Relaxed structures: Im-3m Na(110) on Im-3m Fe(110)

4 cells of Na(110) on 9 of Fe(110), with [1-11] along [1-15]; the film is strained by +2.4% and +2.4% in the plane and −1.8% along its normal. The learned potential PET-MAD placed the film on the substrate, for up to three pairs of terminations. DFT then relaxed up to 6 Å on each side of the interface, with the rest of the substrate held and the rest of the film rigid, and the same atoms of each slab alone.

The interface (Fe54Na16), relaxed in r2SCAN+rVV10:
70
Lattice="-2.4725 -6.9932 0 7.4174 0 0 0 0 35.84" pbc="T T F"
Fe -1.648 -5.828 7.058
Fe 0.824 -5.828 7.058
Fe 3.297 -5.828 7.058
Fe 0 -3.497 7.058
Fe 2.472 -3.497 7.058
Fe 4.945 -3.497 7.058
Fe 1.648 -1.165 7.058
Fe 4.121 -1.165 7.058
Fe 6.593 -1.165 7.058
Fe -0.824 -4.662 9.077
Fe 1.648 -4.662 9.077
Fe 4.121 -4.662 9.077
Fe 0.824 -2.331 9.077
Fe 3.297 -2.331 9.077
Fe 5.769 -2.331 9.077
Fe 0 0 9.077
Fe 2.472 0 9.077
Fe 4.945 0 9.077
Fe -1.648 -5.828 11.095
Fe 0.824 -5.828 11.095
Fe 3.297 -5.828 11.095
Fe 0 -3.497 11.095
Fe 2.472 -3.497 11.095
Fe 4.945 -3.497 11.095
Fe 1.648 -1.165 11.095
Fe 4.121 -1.165 11.095
Fe 6.593 -1.165 11.095
Fe -0.822 -4.661 13.109
Fe 1.651 -4.659 13.104
Fe 4.125 -4.66 13.105
Fe 0.823 -2.332 13.111
Fe 3.297 -2.331 13.106
Fe 5.77 -2.33 13.111
Fe 2.469 -0.002 13.105
Fe 4.943 -0.003 13.104
Fe 7.415 -0.002 13.109
Fe -1.648 -5.827 15.126
Fe 0.826 -5.824 15.103
Fe 3.296 -5.832 15.104
Fe 0 -3.494 15.133
Fe 2.477 -3.489 15.123
Fe 4.95 -3.493 15.122
Fe 1.644 -1.17 15.122
Fe 4.117 -1.172 15.123
Fe 6.593 -1.168 15.134
Fe 0.011 -6.979 17.075
Fe 2.465 -6.988 17.1
Fe 1.657 -4.667 17.095
Fe 4.11 -4.678 17.076
Fe -2.466 -6.989 17.151
Fe -0.829 -4.665 17.151
Fe 0.823 -2.323 17.156
Fe 3.297 -2.331 17.177
Fe 5.77 -2.34 17.155
Na 0.846 -4.071 19.794
Na 4.591 -4.072 19.799
Na 2.058 -0.6 19.8
Na 5.802 -0.606 19.795
Na 2.16 -5.784 22.847
Na -1.555 -5.784 22.867
Na -0.309 -2.294 22.855
Na 3.399 -2.282 22.855
Na 0.933 -4.032 25.719
Na 4.641 -4.032 25.719
Na 2.169 -0.535 25.719
Na 5.878 -0.535 25.719
Na -1.54 -5.776 28.622
Na 2.169 -5.776 28.622
Na -0.303 -2.279 28.622
Na 3.405 -2.279 28.622

The strained slab of Im-3m Na(110) alone (Na16), relaxed in r2SCAN+rVV10:
16
Lattice="-2.4725 -6.9932 0 7.4174 0 0 0 0 22.4" pbc="T T F"
Na 0.936 -4.039 7.046
Na 4.646 -4.035 7.047
Na 2.172 -0.543 7.044
Na 5.882 -0.539 7.041
Na -1.532 -5.783 9.73
Na 2.176 -5.786 9.729
Na -0.302 -2.285 9.729
Na 3.406 -2.287 9.731
Na 0.941 -4.028 12.638
Na 4.65 -4.028 12.638
Na 2.177 -0.531 12.638
Na 5.886 -0.531 12.638
Na -1.531 -5.772 15.541
Na 2.177 -5.772 15.541
Na -0.295 -2.276 15.541
Na 3.414 -2.276 15.541
